Relaxed crystal structures

CdBeS2 (Pna21), relaxed in HSE06:
{"group": "Pna2_1", "cell": {"a": 6.439, "b": 7.655, "c": 6.185}, "sites": [["Cd", "4a", 0.0904, 0.1222, 0], ["Be", "4a", 0.0704, 0.6258, 0.001], ["S", "4a", 0.0494, 0.5959, 0.6593], ["S", "4a", 0.1113, 0.1542, 0.592]]}

CdBeTe2 (I-42d), relaxed in HSE06:
{"group": "I-42d", "cell": {"a": 6.16, "c": 11.814}, "sites": [["Cd", "4a", 0, 0, 0], ["Be", "4b", 0, 0, 0.5], ["Te", "8d", 0.3014, 0.25, 0.125]]}
